Relaxed crystal structures

MoS2 (P31m), relaxed in r2SCAN+rVV10:
{"group": "P31m", "cell": {"a": 5.702, "c": 5.911}, "sites": [["Mo", "3c", 0.2828, 0, 0.5], ["S", "1a", 0, 0, 0.7886], ["S", "2b", "1/3", "2/3", 0.7369], ["S", "3c", 0.6589, 0, 0.2455]]}

MoS2 (C2/m), relaxed in r2SCAN+rVV10:
{"group": "C2/m", "cell": {"a": 12.755, "b": 3.225, "c": 5.723, "beta": 113.07}, "sites": [["Mo", "4i", 0.2563, 0, 0.2028], ["S", "4i", 0.36, 0, 0.6786], ["S", "4i", 0.8949, 0, 0.2109]]}

MoS3 (P-1), relaxed in r2SCAN+rVV10:
{"group": "P-1", "cell": {"a": 6.316, "b": 6.507, "c": 8.713, "alpha": 79.81, "beta": 77.65, "gamma": 75.47}, "sites": [["Mo", "2i", 0.2036, 0.1384, 0.356], ["Mo", "2i", 0.205, 0.586, 0.3505], ["S", "2i", 0.1143, 0.9291, 0.1721], ["S", "2i", 0.1997, 0.4143, 0.1217], ["S", "2i", 0.2031, 0.8081, 0.5517], ["S", "2i", 0.2095, 0.3162, 0.5753], ["S", "2i", 0.4366, 0.8436, 0.2025], ["S", "2i", 0.4921, 0.3232, 0.2162]]}

Mo2S3 (P21/m), relaxed in r2SCAN+rVV10:
{"group": "P2_1/m", "cell": {"a": 6.106, "b": 3.196, "c": 8.648, "beta": 102.53}, "sites": [["Mo", "2e", 0.314, 0.25, 0.0113], ["Mo", "2e", 0.1076, 0.25, 0.6236], ["S", "2e", 0.5047, 0.25, 0.8031], ["S", "2e", 0.9719, 0.25, 0.1581], ["S", "2e", 0.725, 0.25, 0.5152]]}

MoS2 (R3m), relaxed in r2SCAN+rVV10:
{"group": "R3m", "cell": {"a": 3.175, "c": 18.585}, "sites": [["Mo", "3a", 0, 0, 0], ["S", "3a", 0, 0, 0.2497], ["S", "3a", 0, 0, 0.417]]}

MoS2 (P63/mmc), relaxed in LDA:
{"group": "P6_3/mmc", "cell": {"a": 3.122, "c": 12.077}, "sites": [["Mo", "2c", "1/3", "2/3", 0.25], ["S", "4f", "1/3", "2/3", 0.6213]]}
